Relaxed structures: Pm-3m TbHg(100) on I-42d MgGeAs2(001)

5 cells of TbHg(100) on 2 of MgGeAs2(001), with [02-1] along [110]; the film is strained by +1.8% and +1.8% in the plane and −2.1% along its normal. The learned potential PET-MAD placed the film on the substrate, for up to three pairs of terminations. DFT then relaxed up to 6 Å on each side of the interface, with the rest of the substrate held and the rest of the film rigid, and the same atoms of each slab alone.

The interface (32 As, 16 Ge, 20 Hg, 16 Mg and 20 Tb atoms), relaxed in r2SCAN+rVV10:
104
Lattice="5.9442 5.9442 0 -5.9442 5.9442 0 0 0 50.4" pbc="T T F"
As -2.262 4.065 7.457
As 3.683 4.065 7.457
Mg -0.21 3.307 8.801
Mg -0.21 9.251 8.801
Ge -2.625 5.505 9.167
Ge 3.319 5.505 9.167
As -1.395 7.302 10.241
As 4.549 7.302 10.241
As -4.507 4.604 10.35
As 1.437 4.604 10.35
Mg -2.969 8.871 11.679
Mg 2.975 8.871 11.679
Ge 0.002 0.025 11.752
Ge 0.002 5.969 11.752
As 1.339 1.486 13.107
As -1.339 4.458 13.107
As 1.339 7.43 13.107
As -1.339 10.402 13.107
Ge 0 2.972 14.491
Mg -2.972 5.944 14.491
Mg 2.972 5.944 14.491
Ge 0 8.916 14.491
As -1.486 1.633 15.875
As 1.486 4.311 15.875
As -1.486 7.577 15.875
As 1.486 10.255 15.875
Mg 0 0 17.259
Ge -2.972 2.972 17.259
Ge 2.972 2.972 17.259
Mg 0 5.944 17.259
As -1.633 4.458 18.643
As 4.311 4.458 18.643
As -4.311 7.43 18.643
As 1.633 7.43 18.643
Mg 0 2.972 20.026
Ge -2.972 5.944 20.026
Ge 2.972 5.944 20.026
Mg 0 8.916 20.026
As -4.458 4.605 21.41
As 1.486 4.605 21.41
As -1.486 7.283 21.41
As 4.458 7.283 21.41
Ge 0 0 22.794
Mg -2.972 2.972 22.794
Mg 2.972 2.972 22.794
Ge 0 5.944 22.794
As 1.367 7.411 24.136
As 1.368 1.453 24.193
As -1.366 4.474 24.151
As -1.338 10.433 24.268
Ge 0.034 3.027 25.488
Ge -0.034 8.774 25.541
Mg -3.08 5.793 25.663
Mg 2.9 5.985 25.674
As -1.617 1.921 26.929
As 1.571 4.189 26.911
As -1.597 7.571 26.963
As 1.375 10.059 27.073
Mg -0.054 0.12 27.685
Mg -0.512 5.279 27.79
Ge -2.595 3.557 28.469
Tb 2.865 2.943 29.035
Ge -0.533 7.484 29.255
As 4.062 5.371 29.509
As -4.323 6.538 29.662
Tb 0.538 9.925 30.201
Tb -0.82 1.913 30.326
Tb 1.689 6.312 30.532
Tb -2.004 5.411 30.711
Hg 0.493 4.033 32.137
Hg 4.231 5.254 32.356
Hg -4.547 6.496 32.432
Hg -0.636 7.707 32.44
Hg 2.774 8.809 32.45
Tb 2.821 2.915 33.924
Tb -0.82 1.769 34.114
Tb 1.637 6.391 34.119
Tb 0.48 10.042 34.132
Tb -1.937 5.314 34.167
Hg 0.431 4.1 35.903
Hg 3.997 5.289 35.903
Hg -4.324 6.478 35.903
Hg -0.758 7.667 35.903
Hg 2.809 8.855 35.903
Tb -0.758 1.722 37.712
Tb 2.809 2.911 37.712
Tb -1.947 5.289 37.712
Tb 1.62 6.478 37.712
Tb 0.431 10.044 37.712
Hg 0.438 4.101 39.497
Hg 4.005 5.289 39.497
Hg -4.317 6.478 39.497
Hg -0.751 7.667 39.497
Hg 2.816 8.856 39.497
Tb -0.763 1.72 41.356
Tb 2.803 2.909 41.356
Tb -1.952 5.287 41.356
Tb 1.614 6.476 41.356
Tb 0.425 10.042 41.356
Hg 0.422 4.097 42.946
Hg 3.989 5.285 42.946
Hg -4.333 6.474 42.946
Hg -0.767 7.663 42.946
Hg 2.8 8.852 42.946

The strained slab of Pm-3m TbHg(100) alone (20 Hg and 20 Tb atoms), relaxed in r2SCAN+rVV10:
40
Lattice="5.9442 5.9442 0 -5.9442 5.9442 0 0 0 25.6" pbc="T T F"
Tb -0.764 1.713 6.72
Tb 2.803 2.899 6.721
Tb -1.954 5.278 6.723
Tb 1.613 6.466 6.719
Tb 0.425 10.034 6.72
Hg 0.426 4.089 8.145
Hg 3.991 5.279 8.144
Hg -4.332 6.467 8.146
Hg -0.762 7.656 8.146
Hg 2.801 8.843 8.146
Tb -0.766 1.708 10.16
Tb 2.801 2.896 10.16
Tb -1.955 5.274 10.16
Tb 1.613 6.462 10.16
Tb 0.422 10.029 10.16
Hg 0.421 4.085 11.939
Hg 3.988 5.274 11.939
Hg -4.334 6.463 11.939
Hg -0.768 7.651 11.939
Hg 2.799 8.84 11.939
Tb -0.767 1.707 13.749
Tb 2.799 2.896 13.749
Tb -1.956 5.274 13.749
Tb 1.61 6.463 13.749
Tb 0.421 10.029 13.749
Hg 0.428 4.085 15.533
Hg 3.995 5.274 15.533
Hg -4.327 6.463 15.533
Hg -0.761 7.652 15.533
Hg 2.806 8.841 15.533
Tb -0.773 1.705 17.392
Tb 2.793 2.894 17.392
Tb -1.962 5.272 17.392
Tb 1.605 6.46 17.392
Tb 0.416 10.027 17.392
Hg 0.412 4.082 18.983
Hg 3.979 5.27 18.983
Hg -4.343 6.459 18.983
Hg -0.776 7.648 18.983
Hg 2.79 8.837 18.983
